Relaxed structures from a DFT study of these cases:
- tricarbonyl(trimethylenemethane)ruthenium adsorbed on a full inhibitor layer of butylamine (bound by BuNH2 → C4H11N*; 1.7 per nm²) on amorphous Si3N4 with 4.3 NH2 and 4.3 NH per nm²
- the reaction N-H* + Ru(tmm)(CO)3 → N-Ru(CO)3(tmm·H)* (Ru(tmm)(CO)3 = tricarbonyl(trimethylenemethane)ruthenium) at a full inhibitor layer of butylamine (bound by BuNH2 → C4H11N*; 1.7 per nm²) on amorphous Si3N4 with 4.3 NH2 and 4.3 NH per nm²
- the reaction Ru(tmm)(CO)3 → Ru(tmm)(CO)2* + CO (Ru(tmm)(CO)3 = tricarbonyl(trimethylenemethane)ruthenium) at a full inhibitor layer of butylamine (bound by BuNH2 → C4H11N*; 1.7 per nm²) on amorphous Si3N4 with 4.3 NH2 and 4.3 NH per nm²
- tricarbonyl(trimethylenemethane)ruthenium adsorbed on a full inhibitor layer of butylamine (bound by BuNH2 → C4H11N*; 1.7 per nm²), less one molecule per cell, on amorphous Si3N4 with 4.3 NH2 and 4.3 NH per nm²
- the reaction N-H* + Ru(tmm)(CO)3 → N-Ru(CO)3(tmm·H)* (Ru(tmm)(CO)3 = tricarbonyl(trimethylenemethane)ruthenium) at a full inhibitor layer of butylamine (bound by BuNH2 → C4H11N*; 1.7 per nm²), less one molecule per cell, on amorphous Si3N4 with 4.3 NH2 and 4.3 NH per nm²
- the reaction Ru(tmm)(CO)3 → Ru(tmm)(CO)2* + CO (Ru(tmm)(CO)3 = tricarbonyl(trimethylenemethane)ruthenium) at a full inhibitor layer of butylamine (bound by BuNH2 → C4H11N*; 1.7 per nm²), less one molecule per cell, on amorphous Si3N4 with 4.3 NH2 and 4.3 NH per nm²

They can include metastable forms and reference structures, such as a clean host or a free molecule. Learned potentials proposed many of the starting structures, and made any amorphous part.

A slab (C11H45N47O3RuSi31), relaxed in r2SCAN+rVV10 with the first 39 atoms held:
138
Lattice="10.7284 0 0 0.5929 10.8538 0 0 0 27.5" pbc="T T F"
H 2.188 4.547 6
H 5.754 2.33 6.18
H 10.494 4.261 6.169
H 3.997 7.335 6.398
H 6.981 8.052 6.417
H 3.483 2.948 6.589
H 6.258 10.457 6.727
H 5.228 4.859 6.786
Si 1.007 4.577 6.898
H 1.956 8.568 7.009
H 10.335 1.802 7.178
N 3.734 6.919 7.282
Si 5.192 1.868 7.478
N 3.711 2.662 7.536
N 8.811 6.255 7.483
H 2.967 10.382 7.474
N 5.474 0.144 7.553
H 8.732 0.884 7.605
H 11.187 8.916 7.608
N 0.959 6.191 7.706
Si 7.428 7.49 7.714
N 8.138 0.096 7.828
Si 4.791 5.75 7.882
Si 2.231 7.385 7.867
N 10.335 8.554 8.019
N 1.193 3.546 8.275
Si 10.277 6.88 8.401
N 3.258 10.443 8.433
Si 10.619 2.415 8.501
N 6.178 6.616 8.522
Si 6.697 0.455 8.707
N 6.376 2.136 8.839
Si 2.889 3.427 8.774
Si 9.291 9.658 8.783
Si 8.696 4.95 8.914
N 7.897 8.588 8.904
N 9.094 3.269 8.985
N 3.942 4.813 9.137
N 2.371 7.853 9.543
Si 2.183 0.767 9.613
N 0.463 1.059 9.574
Si 3.517 9.243 9.626
Si 7.544 2.994 9.781
N 9.815 5.951 9.773
N 7.285 4.708 9.92
N 3.023 2.226 10.001
N 5.044 8.668 10.068
Si 6.738 8.961 10.139
Si 6.488 6.222 10.233
N 7.024 10.67 10.292
N 9.587 10.385 10.435
Si 3.966 5.063 10.841
N 3.261 10.5 10.823
Si 10.529 0.083 10.982
Si 1.938 7.046 11.124
N 8.141 2.126 11.168
N 7.158 7.626 11.197
Si 7.729 0.405 11.255
N 2.337 5.324 11.307
N 5.072 6.261 11.251
Si 10.011 5.647 11.421
Si 3.61 2.391 11.629
N 4.621 3.708 11.585
N 10.583 4.026 11.714
Si 4.722 7.908 11.656
N 11.063 6.947 11.832
N 0.838 9.512 11.845
Si 9.578 2.643 12.137
N 3.046 7.955 12.148
N 10.567 1.231 12.296
H 5.32 3.811 12.311
Si 4.172 10.565 12.282
N 4.512 1.12 12.351
Si 1.457 4.208 12.38
N 8.618 5.741 12.39
N 2.211 2.653 12.622
Si 10.615 8.357 12.743
N 5.163 9.212 12.731
Si 7.788 7.181 12.779
H 6.148 9.442 12.829
N 7.164 0.259 12.887
H 8.469 4.978 13.038
Si 2.104 9.209 12.988
Si 1.292 1.333 13.329
N 8.984 8.365 13.31
Si 5.851 1.222 13.388
N 2.859 10.7 13.415
H 7.857 0.016 13.608
N 9.026 3.036 13.748
N 6.189 2.802 13.835
H 7.163 3.12 13.852
N 1.295 4.813 14.002
H 1.045 5.792 14.074
H 5.848 6.782 14.08
N 6.833 6.992 14.134
N 0.998 8.515 14.068
H 9.679 3.663 14.211
H 8.949 2.209 14.332
H 5.579 3.359 14.41
H 2.105 4.645 14.588
C 8.736 8.947 14.593
H 4.281 0.054 14.81
N 5.256 0.351 14.947
H 7.215 4.905 14.895
H 1.115 7.971 14.904
O 9.299 10.009 14.872
N 0.992 1.726 14.962
H 6.373 10.317 15.044
H 0.725 2.673 15.19
H 9.511 5.826 15.28
H 0.498 1.05 15.53
H 7.335 1.801 15.977
C 7.181 4.697 15.961
Ru 7.58 7.868 15.953
H 4.861 2.036 16.15
H 7.668 3.742 16.158
C 9.129 6.29 16.186
C 5.856 8.587 16.169
C 5.349 1.066 16.263
H 6.135 4.627 16.275
O 4.746 8.831 16.398
H 7.264 0.221 16.702
C 6.788 1.202 16.709
C 7.897 5.77 16.705
H 9.897 6.622 16.877
H 4.77 0.485 16.983
C 8.422 8.791 17.338
H 8.861 2.731 17.804
C 7.268 6.355 17.799
C 6.906 1.833 18.09
H 6.37 2.788 18.107
H 6.273 6.02 18.066
O 8.974 9.354 18.179
H 8.904 1.107 18.498
C 8.358 2.051 18.496
H 7.822 6.853 18.583
H 6.411 1.187 18.823
H 8.429 2.487 19.494
